Relaxed structures: Pm-3m SrTiO3(100) on Fm-3m RbF(100)

5 cells of SrTiO3(100) on 5 of RbF(100), with [01-2] along [01-3]; the film is strained by +1.3% and +1.3% in the plane and −0.5% along its normal. The learned potential PET-MAD placed the film on the substrate, for up to three pairs of terminations. DFT then relaxed up to 6 Å on each side of the interface, with the rest of the substrate held and the rest of the film rigid, and the same atoms of each slab alone.

The interface (35 F, 75 O, 35 Rb, 25 Sr and 25 Ti atoms), relaxed in r2SCAN+rVV10:
195
Lattice="3.9514 7.9028 0 -7.9028 3.9514 0 0 0 50.4" pbc="T T F"
Rb 0 0.001 6.583
F -1.976 1.975 6.637
Rb -3.951 3.952 6.583
Rb 0 3.952 6.583
F -5.927 5.926 6.637
F -1.976 5.927 6.637
F 1.975 5.926 6.637
Rb -3.951 7.904 6.583
Rb 0 7.904 6.583
F -1.976 9.878 6.637
F 0.001 0.005 9.358
Rb -1.966 1.984 9.388
F -3.951 3.956 9.358
F 0.001 3.956 9.358
Rb -5.917 5.936 9.388
Rb -1.966 5.936 9.388
Rb 1.985 5.936 9.388
F -3.951 7.907 9.358
F 0.001 7.907 9.358
Rb -1.966 9.887 9.388
Rb 0 0 12.183
F -1.976 1.976 12.183
Rb -3.951 3.951 12.183
Rb 0 3.951 12.183
F -5.927 5.927 12.183
F -1.976 5.927 12.183
F 1.976 5.927 12.183
Rb -3.951 7.903 12.183
Rb 0 7.903 12.183
F -1.976 9.879 12.183
F 0 0 14.977
Rb -1.976 1.976 14.977
F -3.951 3.951 14.977
F 0 3.951 14.977
Rb -5.927 5.927 14.977
Rb -1.976 5.927 14.977
Rb 1.976 5.927 14.977
F -3.951 7.903 14.977
F 0 7.903 14.977
Rb -1.976 9.879 14.977
Rb 0 0 17.772
F -1.976 1.976 17.772
Rb -3.951 3.951 17.772
Rb 0 3.951 17.772
F -5.927 5.927 17.772
F -1.976 5.927 17.772
F 1.976 5.927 17.772
Rb -3.951 7.903 17.772
Rb 0 7.903 17.772
F -1.976 9.879 17.772
Rb -2.055 1.96 20.541
Rb -5.943 5.897 20.501
F 0.017 7.827 20.495
F -3.937 11.838 20.528
F -4.016 3.989 20.595
Rb -1.963 5.916 20.585
Rb 1.96 5.972 20.586
Rb -1.936 9.78 20.561
F 0.071 3.91 20.722
F -4.072 7.883 20.703
F -2.113 1.861 23.145
F -1.956 5.863 23.217
F -2.018 9.792 23.185
Rb -7.617 4.036 23.298
Rb -3.907 3.949 23.49
Rb -3.945 7.891 23.54
Rb -0.291 3.667 23.582
Rb -0.111 7.888 23.918
F -5.941 5.856 24.283
F 2.358 6.742 24.47
O -2.123 3.58 26.213
O 0.175 0.43 26.275
Ti -6.024 5.833 26.301
Ti 2.613 7.311 26.317
O 0.642 3.24 26.381
O -4.848 3.986 26.356
O -1.778 6.392 26.39
O -4.491 6.817 26.418
O 1.405 8.719 26.395
O -1.295 9.139 26.431
Ti -3.667 2.572 26.518
O -4.048 9.49 26.461
Ti -0.624 4.96 26.569
O 0.904 5.948 26.556
Ti -2.843 8.12 26.587
Sr -0.887 2.077 28.165
Sr 2.227 4.529 28.22
Sr -2.546 10.916 28.152
O -3.612 2.51 28.318
O -0.741 4.731 28.349
Sr -3.383 5.312 28.264
O -6.099 5.592 28.253
O 2.642 7.194 28.292
Sr -0.076 7.681 28.276
O -2.869 7.948 28.368
O 0.631 3.234 30.234
O -4.888 4.028 30.236
O -7.664 4.424 30.245
Ti -6.078 5.731 30.221
O 1.004 5.988 30.201
O -4.513 6.794 30.233
Ti 2.639 7.304 30.215
O 1.422 8.762 30.245
Ti -3.685 2.575 30.297
O -2.144 3.63 30.35
Ti -0.558 4.93 30.296
O -1.735 6.398 30.297
Ti -2.896 8.113 30.301
O -1.337 9.173 30.26
O -4.106 9.553 30.265
Sr -0.944 2.085 32.188
O -3.71 2.48 32.188
Sr 2.217 4.456 32.188
O -0.549 4.851 32.188
Sr -3.315 5.246 32.188
O -6.081 5.641 32.188
O 2.612 7.222 32.188
Sr -0.154 7.617 32.188
O -2.92 8.012 32.188
Sr -2.525 10.778 32.188
O 0.241 0.504 34.129
Ti -3.71 2.48 34.129
O 0.637 3.27 34.129
O -2.129 3.665 34.129
O -4.895 4.06 34.129
Ti -0.549 4.851 34.129
Ti -6.081 5.641 34.129
O 1.032 6.036 34.129
O -1.734 6.431 34.129
O -4.5 6.826 34.129
Ti 2.612 7.222 34.129
Ti -2.92 8.012 34.129
O 1.427 8.802 34.129
O -1.339 9.197 34.129
O -4.105 9.592 34.129
Sr -0.944 2.085 36.071
O -3.71 2.48 36.071
Sr 2.217 4.456 36.071
O -0.549 4.851 36.071
Sr -3.315 5.246 36.071
O -6.081 5.641 36.071
O 2.612 7.222 36.071
Sr -0.154 7.617 36.071
O -2.92 8.012 36.071
Sr -2.525 10.778 36.071
O 0.241 0.504 38.011
Ti -3.71 2.48 38.011
O 0.637 3.27 38.011
O -2.129 3.665 38.011
O -4.895 4.06 38.011
Ti -0.549 4.851 38.011
Ti -6.081 5.641 38.011
O 1.032 6.036 38.011
O -1.734 6.431 38.011
O -4.5 6.826 38.011
Ti 2.612 7.222 38.011
Ti -2.92 8.012 38.011
O 1.427 8.802 38.011
O -1.339 9.197 38.011
O -4.105 9.592 38.011
Sr -0.935 2.09 39.885
O -3.714 2.475 39.932
Sr 2.226 4.46 39.885
O -0.553 4.846 39.932
Sr -3.306 5.251 39.885
O -6.085 5.636 39.932
O 2.608 7.217 39.932
Sr -0.145 7.622 39.885
O -2.924 8.007 39.932
Sr -2.516 10.783 39.885
O 0.24 0.501 41.886
Ti -3.691 2.493 41.934
O 0.638 3.27 41.886
O -2.131 3.662 41.886
O -4.894 4.061 41.886
Ti -0.529 4.863 41.934
Ti -6.062 5.654 41.934
O 1.03 6.033 41.886
O -1.733 6.432 41.886
O -4.502 6.823 41.886
Ti 2.632 7.234 41.934
Ti -2.9 8.025 41.934
O 1.428 8.803 41.886
O -1.341 9.194 41.886
O -4.104 9.593 41.886
Sr -0.925 2.097 43.586
Sr -3.296 5.258 43.586
Sr -0.135 7.629 43.586
Sr -5.667 8.419 43.586
Sr -2.506 10.79 43.586
O -3.719 2.471 43.817
O -0.558 4.842 43.817
O -6.09 5.632 43.817
O 2.603 7.213 43.817
O -2.929 8.003 43.817

The strained slab of Pm-3m SrTiO3(100) alone (75 O, 25 Sr and 25 Ti atoms), relaxed in r2SCAN+rVV10:
125
Lattice="3.9514 7.9028 0 -7.9028 3.9514 0 0 0 30.72" pbc="T T F"
Ti -3.826 2.489 6.737
O 0.702 3.236 6.661
O -2.06 3.663 6.66
O -4.83 4.026 6.661
O -7.592 4.453 6.66
Ti -0.665 4.86 6.737
Ti -6.197 5.65 6.737
O 1.101 6.033 6.66
O -1.67 6.397 6.661
O -4.431 6.824 6.66
Ti 2.497 7.231 6.737
Ti -3.036 8.021 6.737
O 1.492 8.768 6.661
O -1.27 9.195 6.66
O -4.04 9.558 6.661
Sr -1.01 2.088 8.452
Sr 2.151 4.458 8.452
Sr -3.381 5.249 8.452
Sr -0.219 7.62 8.452
Sr -2.59 10.781 8.452
O -3.671 2.465 8.565
O -0.51 4.836 8.565
O -6.042 5.627 8.565
O 2.651 7.207 8.565
O -2.881 7.997 8.565
Ti -3.808 2.487 10.52
O 0.668 3.252 10.509
O -2.096 3.656 10.509
O -4.864 4.042 10.509
O -7.628 4.446 10.509
Ti -0.647 4.857 10.52
Ti -6.179 5.648 10.52
O 1.065 6.027 10.509
O -1.702 6.413 10.509
O -4.467 6.817 10.509
Ti 2.515 7.228 10.52
Ti -3.017 8.019 10.52
O 1.459 8.784 10.509
O -1.306 9.188 10.509
O -4.073 9.574 10.509
Sr -0.949 2.077 12.437
O -3.715 2.472 12.437
Sr 2.212 4.448 12.437
O -0.554 4.843 12.437
Sr -3.32 5.238 12.437
O -6.086 5.633 12.437
O 2.607 7.214 12.437
Sr -0.159 7.609 12.437
O -2.925 8.004 12.437
Sr -2.53 10.77 12.437
O 0.236 0.497 14.378
Ti -3.715 2.472 14.378
O 0.631 3.263 14.378
O -2.135 3.658 14.378
O -4.901 4.053 14.378
Ti -0.554 4.843 14.378
Ti -6.086 5.633 14.378
O 1.027 6.029 14.378
O -1.739 6.424 14.378
O -4.505 6.819 14.378
Ti 2.607 7.214 14.378
Ti -2.925 8.004 14.378
O 1.422 8.795 14.378
O -1.344 9.19 14.378
O -4.11 9.585 14.378
Sr -0.949 2.077 16.319
O -3.715 2.472 16.319
Sr 2.212 4.448 16.319
O -0.554 4.843 16.319
Sr -3.32 5.238 16.319
O -6.086 5.633 16.319
O 2.607 7.214 16.319
Sr -0.159 7.609 16.319
O -2.925 8.004 16.319
Sr -2.53 10.77 16.319
O 0.236 0.497 18.26
Ti -3.715 2.472 18.26
O 0.631 3.263 18.26
O -2.135 3.658 18.26
O -4.901 4.053 18.26
Ti -0.554 4.843 18.26
Ti -6.086 5.633 18.26
O 1.027 6.029 18.26
O -1.739 6.424 18.26
O -4.505 6.819 18.26
Ti 2.607 7.214 18.26
Ti -2.925 8.004 18.26
O 1.422 8.795 18.26
O -1.344 9.19 18.26
O -4.11 9.585 18.26
Sr -0.94 2.082 20.134
Sr 2.221 4.453 20.134
Sr -3.311 5.243 20.134
Sr -0.15 7.614 20.134
Sr -2.521 10.775 20.134
O -3.719 2.468 20.18
O -0.558 4.839 20.18
O -6.09 5.629 20.18
O 2.603 7.21 20.18
O -2.929 8 20.18
O 0.234 0.494 22.135
O 0.633 3.263 22.135
O -2.136 3.655 22.135
O -4.899 4.053 22.135
O 1.025 6.026 22.135
O -1.738 6.424 22.135
O -4.507 6.816 22.135
O 1.423 8.795 22.135
O -1.346 9.187 22.135
O -4.109 9.585 22.135
Ti -3.696 2.485 22.183
Ti -0.535 4.856 22.183
Ti -6.067 5.646 22.183
Ti 2.627 7.227 22.183
Ti -2.906 8.017 22.183
Sr -0.93 2.089 23.835
Sr 2.231 4.46 23.835
Sr -3.301 5.25 23.835
Sr -0.14 7.621 23.835
Sr -2.511 10.782 23.835
O -3.724 2.464 24.065
O -0.563 4.835 24.065
O -6.095 5.625 24.065
O 2.598 7.205 24.065
O -2.934 7.996 24.065

The interface (35 F, 75 O, 35 Rb, 25 Sr and 25 Ti atoms), relaxed in r2SCAN+rVV10:
195
Lattice="3.9514 7.9028 0 -7.9028 3.9514 0 0 0 50.4" pbc="T T F"
Rb 0 0.001 6.684
F -1.976 1.975 6.737
Rb -3.951 3.952 6.684
Rb 0 3.952 6.684
F -5.927 5.926 6.737
F -1.976 5.927 6.737
F 1.975 5.926 6.737
Rb -3.951 7.904 6.684
Rb 0 7.904 6.684
F -1.976 9.878 6.737
F 0.001 0.005 9.458
Rb -1.966 1.984 9.489
F -3.951 3.956 9.458
F 0.001 3.956 9.458
Rb -5.917 5.936 9.489
Rb -1.966 5.936 9.489
Rb 1.985 5.936 9.489
F -3.951 7.907 9.458
F 0.001 7.907 9.458
Rb -1.966 9.887 9.489
Rb 0 0 12.284
F -1.976 1.976 12.284
Rb -3.951 3.951 12.284
Rb 0 3.951 12.284
F -5.927 5.927 12.284
F -1.976 5.927 12.284
F 1.976 5.927 12.284
Rb -3.951 7.903 12.284
Rb 0 7.903 12.284
F -1.976 9.879 12.284
F 0 0 15.078
Rb -1.976 1.976 15.078
F -3.951 3.951 15.078
F 0 3.951 15.078
Rb -5.927 5.927 15.078
Rb -1.976 5.927 15.078
Rb 1.976 5.927 15.078
F -3.951 7.903 15.078
F 0 7.903 15.078
Rb -1.976 9.879 15.078
Rb 0 0 17.872
F -1.976 1.976 17.872
Rb -3.951 3.951 17.872
Rb 0 3.951 17.872
F -5.927 5.927 17.872
F -1.976 5.927 17.872
F 1.976 5.927 17.872
Rb -3.951 7.903 17.872
Rb 0 7.903 17.872
F -1.976 9.879 17.872
F -3.984 3.881 20.601
Rb -2.034 5.903 20.615
Rb -1.983 2.029 20.743
F 0.01 3.948 20.667
Rb -5.91 5.897 20.651
Rb 1.953 5.901 20.664
F 0.039 7.901 20.724
F -3.97 7.963 20.679
F 3.886 7.871 20.78
Rb -1.966 9.855 20.76
F -2.156 5.876 23.222
F -6.002 5.827 23.3
Rb -4.088 3.915 23.496
Rb 0.123 3.931 23.503
Rb -0.066 7.555 23.508
Rb -3.909 7.984 23.526
Rb -0.305 0.169 23.551
F 1.976 5.867 23.834
F -1.7 9.571 23.836
F -1.922 2.32 23.853
O 1.113 2.892 26.289
O -4.457 3.727 26.284
O -1.14 6.106 26.251
O 2.037 8.324 26.289
O -3.668 9.183 26.302
Sr -1.707 3.161 26.422
Sr 1.577 5.705 26.44
Sr -1.05 8.946 26.434
Sr -7.157 4.098 26.648
Sr -4.106 6.403 26.577
O -3.236 2.083 28.147
Ti -1.261 6.064 28.111
O -0.468 1.718 28.238
Ti 1.048 2.933 28.187
Ti -4.419 3.69 28.204
O -0.068 4.474 28.221
O -2.818 4.857 28.169
O 0.341 7.242 28.236
O -2.443 7.613 28.197
Ti 1.85 8.405 28.174
Ti -3.68 9.203 28.212
O -2.042 10.393 28.231
O -5.594 5.256 28.265
O 3.108 6.825 28.289
O -5.21 8.018 28.254
O 1.106 2.896 30.178
Sr -1.648 3.296 30.212
O -4.375 3.665 30.159
Sr -7.204 4.09 30.232
Sr 1.48 5.66 30.218
O -1.252 6.051 30.166
Sr -4.018 6.451 30.227
O 1.905 8.438 30.168
Sr -0.874 8.793 30.208
O -3.599 9.18 30.178
O -0.463 1.702 32.097
O -3.229 2.098 32.097
Ti 1.117 2.888 32.097
Ti -4.415 3.678 32.097
O -0.068 4.468 32.097
O -2.834 4.864 32.097
O -5.6 5.259 32.097
Ti -1.254 6.049 32.097
O 3.093 6.839 32.097
O 0.327 7.234 32.097
O -2.439 7.63 32.097
O -5.205 8.025 32.097
Ti 1.907 8.42 32.097
Ti -3.625 9.21 32.097
O -2.044 10.396 32.097
O 1.117 2.888 34.038
Sr -1.649 3.283 34.038
O -4.415 3.678 34.038
Sr -7.181 4.073 34.038
Sr 1.512 5.654 34.038
O -1.254 6.049 34.038
Sr -4.02 6.444 34.038
O 1.907 8.42 34.038
Sr -0.859 8.815 34.038
O -3.625 9.21 34.038
O -0.463 1.702 35.979
O -3.229 2.098 35.979
Ti 1.117 2.888 35.979
Ti -4.415 3.678 35.979
O -0.068 4.468 35.979
O -2.834 4.864 35.979
O -5.6 5.259 35.979
Ti -1.254 6.049 35.979
O 3.093 6.839 35.979
O 0.327 7.234 35.979
O -2.439 7.63 35.979
O -5.205 8.025 35.979
Ti 1.907 8.42 35.979
Ti -3.625 9.21 35.979
O -2.044 10.396 35.979
O 1.117 2.888 37.92
Sr -1.649 3.283 37.92
O -4.415 3.678 37.92
Sr -7.181 4.073 37.92
Sr 1.512 5.654 37.92
O -1.254 6.049 37.92
Sr -4.02 6.444 37.92
O 1.907 8.42 37.92
Sr -0.859 8.815 37.92
O -3.625 9.21 37.92
O -0.417 1.699 39.848
O -3.189 2.085 39.846
Ti 1.022 2.899 39.831
Ti -4.51 3.69 39.831
O -0.028 4.456 39.846
O -2.788 4.86 39.848
O -5.56 5.247 39.846
Ti -1.349 6.061 39.831
O 3.133 6.827 39.846
O 0.373 7.231 39.848
O -2.399 7.617 39.846
O -5.159 8.022 39.848
Ti 1.812 8.431 39.831
Ti -3.72 9.222 39.831
O -1.998 10.392 39.848
O 1.161 2.879 41.785
O -4.371 3.67 41.785
O -1.21 6.04 41.785
O 1.951 8.411 41.785
O -3.581 9.202 41.785
Sr -1.704 3.299 41.895
Sr -7.236 4.09 41.895
Sr 1.457 5.67 41.895
Sr -4.074 6.46 41.895
Sr -0.913 8.831 41.895
Ti 1.014 2.906 43.615
Ti -4.518 3.697 43.615
Ti -1.357 6.067 43.615
Ti 1.804 8.438 43.615
Ti -3.728 9.229 43.615
O -0.386 1.71 43.703
O -3.157 2.071 43.698
O 0.004 4.442 43.698
O -2.757 4.871 43.703
O -5.528 5.232 43.698
O 3.165 6.813 43.698
O 0.404 7.242 43.703
O -2.367 7.603 43.698
O -5.128 8.032 43.703
O -1.967 10.403 43.703

The strained slab of Pm-3m SrTiO3(100) alone (75 O, 25 Sr and 25 Ti atoms), relaxed in r2SCAN+rVV10:
125
Lattice="3.9514 7.9028 0 -7.9028 3.9514 0 0 0 30.72" pbc="T T F"
O 1.114 2.886 6.651
O -4.423 3.674 6.651
O -1.257 6.044 6.651
O 1.901 8.418 6.651
O -3.63 9.208 6.651
Sr -1.656 3.289 6.883
Sr -7.185 4.078 6.884
Sr 1.504 5.658 6.883
Sr -4.03 6.45 6.884
Sr -0.865 8.823 6.883
Ti 1.109 2.892 8.539
Ti -4.421 3.682 8.539
Ti -1.261 6.054 8.537
Ti 1.901 8.423 8.537
Ti -3.632 9.214 8.538
O -0.47 1.704 8.585
O -3.235 2.098 8.587
O -0.073 4.468 8.587
O -2.842 4.864 8.585
O -5.606 5.258 8.586
O 3.086 6.839 8.586
O 0.32 7.236 8.586
O -2.445 7.629 8.585
O -5.211 8.025 8.587
O -2.051 10.396 8.587
O 1.111 2.887 10.533
O -4.421 3.678 10.533
O -1.26 6.048 10.533
O 1.902 8.419 10.533
O -3.63 9.209 10.533
Sr -1.655 3.284 10.587
Sr -7.188 4.074 10.588
Sr 1.505 5.655 10.587
Sr -4.027 6.445 10.587
Sr -0.865 8.816 10.587
O -0.469 1.702 12.46
O -3.235 2.097 12.46
Ti 1.111 2.887 12.46
Ti -4.421 3.678 12.46
O -0.074 4.468 12.46
O -2.84 4.863 12.46
O -5.606 5.258 12.46
Ti -1.26 6.048 12.46
O 3.087 6.839 12.46
O 0.321 7.234 12.46
O -2.445 7.629 12.46
O -5.211 8.024 12.46
Ti 1.901 8.419 12.46
Ti -3.631 9.21 12.46
O -2.05 10.395 12.46
O 1.111 2.887 14.4
Sr -1.655 3.282 14.4
O -4.421 3.678 14.4
Sr -7.187 4.073 14.4
Sr 1.506 5.653 14.4
O -1.26 6.048 14.4
Sr -4.026 6.444 14.4
O 1.901 8.419 14.4
Sr -0.865 8.814 14.4
O -3.631 9.21 14.4
O -0.469 1.702 16.341
O -3.235 2.097 16.341
Ti 1.111 2.887 16.341
Ti -4.421 3.678 16.341
O -0.074 4.468 16.341
O -2.84 4.863 16.341
O -5.606 5.258 16.341
Ti -1.26 6.048 16.341
O 3.087 6.839 16.341
O 0.321 7.234 16.341
O -2.445 7.629 16.341
O -5.211 8.024 16.341
Ti 1.901 8.419 16.341
Ti -3.631 9.21 16.341
O -2.05 10.395 16.341
O 1.111 2.887 18.283
Sr -1.655 3.282 18.283
O -4.421 3.678 18.283
Sr -7.187 4.073 18.283
Sr 1.506 5.653 18.283
O -1.26 6.048 18.283
Sr -4.026 6.444 18.283
O 1.901 8.419 18.283
Sr -0.865 8.814 18.283
O -3.631 9.21 18.283
O -0.423 1.699 20.211
O -3.195 2.085 20.209
Ti 1.016 2.899 20.193
Ti -4.516 3.689 20.193
O -0.034 4.456 20.209
O -2.794 4.86 20.211
O -5.566 5.246 20.209
Ti -1.355 6.06 20.193
O 3.127 6.827 20.209
O 0.367 7.231 20.211
O -2.405 7.617 20.209
O -5.165 8.021 20.211
Ti 1.806 8.431 20.193
Ti -3.726 9.221 20.193
O -2.004 10.392 20.211
O 1.155 2.879 22.148
O -4.377 3.669 22.148
O -1.216 6.04 22.148
O 1.945 8.411 22.148
O -3.587 9.201 22.148
Sr -1.71 3.299 22.258
Sr -7.242 4.089 22.258
Sr 1.452 5.67 22.258
Sr -4.081 6.46 22.258
Sr -0.919 8.831 22.258
Ti 1.008 2.906 23.977
Ti -4.524 3.696 23.977
Ti -1.363 6.067 23.977
Ti 1.798 8.438 23.977
Ti -3.734 9.228 23.977
O -0.392 1.709 24.065
O -3.163 2.07 24.061
O -0.002 4.441 24.061
O -2.763 4.87 24.065
O -5.534 5.232 24.061
O 3.159 6.812 24.061
O 0.398 7.241 24.065
O -2.373 7.602 24.061
O -5.134 8.031 24.065
O -1.973 10.402 24.065
